Relaxed structures: Fm-3m Ag(111) on P2/c InTaO4(010)

10 cells of Ag(111) on 3 of InTaO4(010), with [1-21] along [001]; the film is strained by +3.7% and +0.1% in the plane and −1.3% along its normal. The learned potential PET-MAD placed the film on the substrate, for up to three pairs of terminations. DFT then relaxed up to 6 Å on each side of the interface, with the rest of the substrate held and the rest of the film rigid, and the same atoms of each slab alone.

The interface (Ag50In24O96Ta24), relaxed in r2SCAN+rVV10:
194
Lattice="0.1197 5.1607 0 -14.5119 0 0 0 0 48" pbc="T T F"
O -10.922 0.309 7.426
O -6.085 0.309 7.426
O -1.248 0.309 7.426
O -13.208 2.278 7.426
O -8.371 2.278 7.426
O -3.533 2.278 7.426
In -9.588 3.875 7.963
In -4.75 3.875 7.963
In 0.087 3.875 7.963
Ta -12.067 1.293 8.545
Ta -7.229 1.293 8.545
Ta -2.392 1.293 8.545
O -10.972 2.853 9.064
O -6.134 2.853 9.064
O -1.297 2.853 9.064
O -13.037 4.894 9.064
O -8.2 4.894 9.064
O -3.363 4.894 9.064
O -11.044 0.305 10.212
O -6.207 0.305 10.212
O -1.37 0.305 10.212
O -13.085 2.276 10.211
O -8.248 2.276 10.211
O -3.411 2.276 10.211
Ta -12.004 3.87 10.658
Ta -7.167 3.87 10.658
Ta -2.329 3.87 10.658
In -9.645 1.29 11.464
In -4.808 1.29 11.464
In 0.03 1.29 11.464
O -10.768 3.086 11.839
O -5.931 3.086 11.839
O -1.094 3.086 11.839
O -13.241 4.654 11.838
O -8.404 4.654 11.838
O -3.566 4.654 11.838
O -10.826 0.511 13.193
O -5.989 0.511 13.193
O -1.152 0.511 13.193
O -13.3 2.07 13.193
O -8.463 2.07 13.193
O -3.626 2.07 13.193
In -9.585 3.87 13.534
In -4.747 3.87 13.534
In 0.09 3.87 13.534
Ta -12.063 1.29 14.393
Ta -7.226 1.29 14.393
Ta -2.389 1.29 14.393
O -10.986 2.906 14.806
O -6.149 2.906 14.806
O -1.312 2.906 14.806
O -13.021 4.835 14.806
O -8.183 4.835 14.806
O -3.346 4.835 14.806
O -11.046 0.326 15.986
O -6.209 0.326 15.986
O -1.372 0.326 15.986
O -13.08 2.255 15.986
O -8.243 2.255 15.986
O -3.406 2.255 15.986
Ta -12.003 3.87 16.398
Ta -7.166 3.87 16.398
Ta -2.329 3.87 16.398
In -9.645 1.29 17.258
In -4.807 1.29 17.258
In 0.03 1.29 17.258
O -10.767 3.091 17.599
O -5.929 3.091 17.599
O -1.092 3.091 17.599
O -13.24 4.65 17.599
O -8.403 4.65 17.599
O -3.566 4.65 17.599
O -10.826 0.511 18.974
O -5.989 0.511 18.974
O -1.152 0.511 18.974
O -13.3 2.07 18.974
O -8.463 2.07 18.974
O -3.626 2.07 18.974
In -9.585 3.87 19.315
In -4.747 3.87 19.315
In 0.09 3.87 19.315
Ta -12.063 1.29 20.175
Ta -7.226 1.29 20.175
Ta -2.389 1.29 20.175
O -10.986 2.906 20.587
O -6.149 2.906 20.587
O -1.312 2.906 20.587
O -13.021 4.835 20.587
O -8.183 4.835 20.587
O -3.346 4.835 20.587
O -11.046 0.326 21.767
O -6.209 0.326 21.767
O -1.372 0.326 21.767
O -13.08 2.255 21.767
O -8.243 2.255 21.767
O -3.406 2.255 21.767
Ta -12.003 3.87 22.18
Ta -7.166 3.87 22.18
Ta -2.329 3.87 22.18
In -9.645 1.29 23.039
In -4.807 1.29 23.039
In 0.03 1.29 23.039
O -10.767 3.091 23.38
O -5.929 3.091 23.38
O -1.092 3.091 23.38
O -13.24 4.65 23.38
O -8.403 4.65 23.38
O -3.566 4.65 23.38
O -10.839 0.497 24.739
O -8.451 2.084 24.74
O -5.984 0.519 24.753
O -1.157 0.514 24.758
O -13.306 2.064 24.753
O -3.622 2.068 24.758
In -9.583 3.872 25.096
In -4.734 3.874 25.089
In 0.077 3.87 25.089
Ta -12.077 1.267 25.939
Ta -7.211 1.317 25.94
Ta -2.389 1.291 25.967
O -10.975 2.856 26.346
O -8.193 4.888 26.348
O -6.146 2.94 26.365
O -1.316 2.904 26.352
O -13.025 4.806 26.369
O -3.343 4.838 26.355
O -11.028 0.279 27.52
O -8.259 2.304 27.522
O -1.341 0.331 27.566
O -6.183 0.361 27.556
O -13.103 2.223 27.555
O -3.438 2.25 27.568
Ta -12.008 3.831 27.95
Ta -7.159 3.914 27.95
Ta -2.33 3.871 27.954
In -9.644 1.291 28.696
In -14.469 1.274 28.875
In -4.816 1.307 28.884
O -10.815 2.978 29.137
O -8.35 4.765 29.14
O -6.085 3.091 29.235
O -1.156 3.055 29.157
O -13.072 4.651 29.247
O -3.491 4.682 29.175
Ag -11.807 0.102 31.333
Ag -13.218 2.647 31.342
Ag -7.385 2.675 31.341
Ag -8.893 0.12 31.41
Ag -5.977 0.148 31.376
Ag -3.085 0.12 31.387
Ag -0.207 0.13 31.438
Ag -10.291 2.665 31.408
Ag -4.47 2.676 31.398
Ag -1.588 2.675 31.406
Ag -11.74 1.781 33.666
Ag -8.816 1.808 33.662
Ag -5.935 1.796 33.691
Ag -3.018 1.79 33.679
Ag -0.116 1.802 33.698
Ag -13.113 4.346 33.661
Ag -10.234 4.378 33.661
Ag -7.305 4.362 33.655
Ag -4.417 4.362 33.674
Ag -1.522 4.364 33.674
Ag -13.173 0.905 35.983
Ag -10.271 0.905 35.983
Ag -7.368 0.905 35.983
Ag -4.466 0.905 35.983
Ag -1.564 0.905 35.983
Ag -11.662 3.486 35.983
Ag -8.76 3.486 35.983
Ag -5.857 3.486 35.983
Ag -2.955 3.486 35.983
Ag -0.053 3.486 35.983
Ag -11.715 0.017 38.287
Ag -8.813 0.017 38.287
Ag -5.91 0.017 38.287
Ag -3.008 0.017 38.287
Ag -0.106 0.017 38.287
Ag -13.107 2.597 38.287
Ag -10.204 2.597 38.287
Ag -7.302 2.597 38.287
Ag -4.399 2.597 38.287
Ag -1.497 2.597 38.287
Ag -11.653 1.71 40.604
Ag -8.751 1.71 40.604
Ag -5.848 1.71 40.604
Ag -2.946 1.71 40.604
Ag -0.044 1.71 40.604
Ag -13.044 4.29 40.604
Ag -10.142 4.29 40.604
Ag -7.24 4.29 40.604
Ag -4.337 4.29 40.604
Ag -1.435 4.29 40.604

The strained slab of Fm-3m Ag(111) alone (Ag50), relaxed in r2SCAN+rVV10:
50
Lattice="0.1197 5.1607 0 -14.5119 0 0 0 0 22.4" pbc="T T F"
Ag -11.789 0.109 6.575
Ag -8.887 0.112 6.574
Ag -5.982 0.112 6.576
Ag -3.081 0.111 6.576
Ag -0.178 0.111 6.576
Ag -13.183 2.689 6.578
Ag -10.283 2.691 6.575
Ag -7.381 2.691 6.576
Ag -4.474 2.69 6.576
Ag -1.572 2.692 6.575
Ag -11.721 1.802 8.894
Ag -8.818 1.799 8.895
Ag -5.914 1.802 8.893
Ag -3.012 1.8 8.895
Ag -0.11 1.8 8.894
Ag -13.112 4.381 8.895
Ag -10.209 4.382 8.895
Ag -7.305 4.383 8.894
Ag -4.403 4.38 8.893
Ag -1.502 4.38 8.895
Ag -13.16 0.908 11.204
Ag -10.258 0.908 11.204
Ag -7.355 0.908 11.204
Ag -4.453 0.908 11.204
Ag -1.551 0.908 11.204
Ag -11.649 3.488 11.204
Ag -8.747 3.488 11.204
Ag -5.844 3.488 11.204
Ag -2.942 3.488 11.204
Ag -0.04 3.488 11.204
Ag -11.702 0.019 13.509
Ag -8.8 0.019 13.509
Ag -5.897 0.019 13.509
Ag -2.995 0.019 13.509
Ag -0.093 0.019 13.509
Ag -13.093 2.599 13.509
Ag -10.191 2.599 13.509
Ag -7.289 2.599 13.509
Ag -4.386 2.599 13.509
Ag -1.484 2.599 13.509
Ag -11.64 1.712 15.826
Ag -8.738 1.712 15.826
Ag -5.835 1.712 15.826
Ag -2.933 1.712 15.826
Ag -0.03 1.712 15.826
Ag -13.031 4.293 15.826
Ag -10.129 4.293 15.826
Ag -7.227 4.293 15.826
Ag -4.324 4.293 15.826
Ag -1.422 4.293 15.826
